Relaxed crystal structures

PbHgCl4 (I41/a), relaxed in HSE06+D3:
{"group": "I4_1/a", "origin": 2, "cell": {"a": 6.72, "c": 14.27}, "sites": [["Pb", "4a", 0, 0.25, 0.125], ["Hg", "4b", 0, 0.25, 0.625], ["Cl", "16f", 0.1793, 0.018, 0.2866]]}

PbMoO4 (I41/a), relaxed in HSE06+D3:
{"group": "I4_1/a", "origin": 2, "cell": {"a": 5.41, "c": 11.978}, "sites": [["Pb", "4a", 0, 0.25, 0.125], ["Mo", "4b", 0, 0.25, 0.625], ["O", "16f", 0.2332, 0.1117, 0.5439]]}

HfGeO4 (I41/a), relaxed in HSE06+D3:
{"group": "I4_1/a", "origin": 2, "cell": {"a": 4.828, "c": 10.425}, "sites": [["Hf", "4a", 0, 0.25, 0.125], ["Ge", "4b", 0, 0.25, 0.625], ["O", "16f", 0.2675, 0.0776, 0.5424]]}

LuTaO4 (I41/a), relaxed in HSE06+D3:
{"group": "I4_1/a", "origin": 2, "cell": {"a": 5.104, "c": 10.672}, "sites": [["Lu", "4a", 0, 0.25, 0.125], ["Ta", "4b", 0, 0.25, 0.625], ["O", "16f", 0.2484, 0.062, 0.5321]]}

BiTaO4 (I41/a), relaxed in HSE06+D3:
{"group": "I4_1/a", "origin": 2, "cell": {"a": 5.281, "c": 11.151}, "sites": [["Bi", "4a", 0, 0.25, 0.125], ["Ta", "4b", 0, 0.25, 0.625], ["O", "16f", 0.2412, 0.0742, 0.5351]]}

HfSnO4 (I41/a), relaxed in HSE06+D3:
{"group": "I4_1/a", "origin": 2, "cell": {"a": 5.036, "c": 10.45}, "sites": [["Hf", "4a", 0, 0.25, 0.125], ["Sn", "4b", 0, 0.25, 0.625], ["O", "16f", 0.269, 0.0442, 0.5318]]}

PbHfO4 (I41/a), relaxed in HSE06+D3:
{"group": "I4_1/a", "origin": 2, "cell": {"a": 5.147, "c": 10.558}, "sites": [["Pb", "4a", 0, 0.25, 0.125], ["Hf", "4b", 0, 0.25, 0.625], ["O", "16f", 0.2225, -0.038, 0.5303]]}

LuBiO4 (I41/a), relaxed in HSE06+D3:
{"group": "I4_1/a", "origin": 2, "cell": {"a": 5.219, "c": 10.906}, "sites": [["Lu", "4a", 0, 0.25, 0.125], ["Bi", "4b", 0, 0.25, 0.625], ["O", "16f", 0.2575, 0.0477, 0.5292]]}

TlTaO4 (I41/a), relaxed in HSE06+D3:
{"group": "I4_1/a", "origin": 2, "cell": {"a": 5.104, "c": 10.868}, "sites": [["Tl", "4a", 0, 0.25, 0.125], ["Ta", "4b", 0, 0.25, 0.625], ["O", "16f", 0.2407, 0.0457, 0.5353]]}
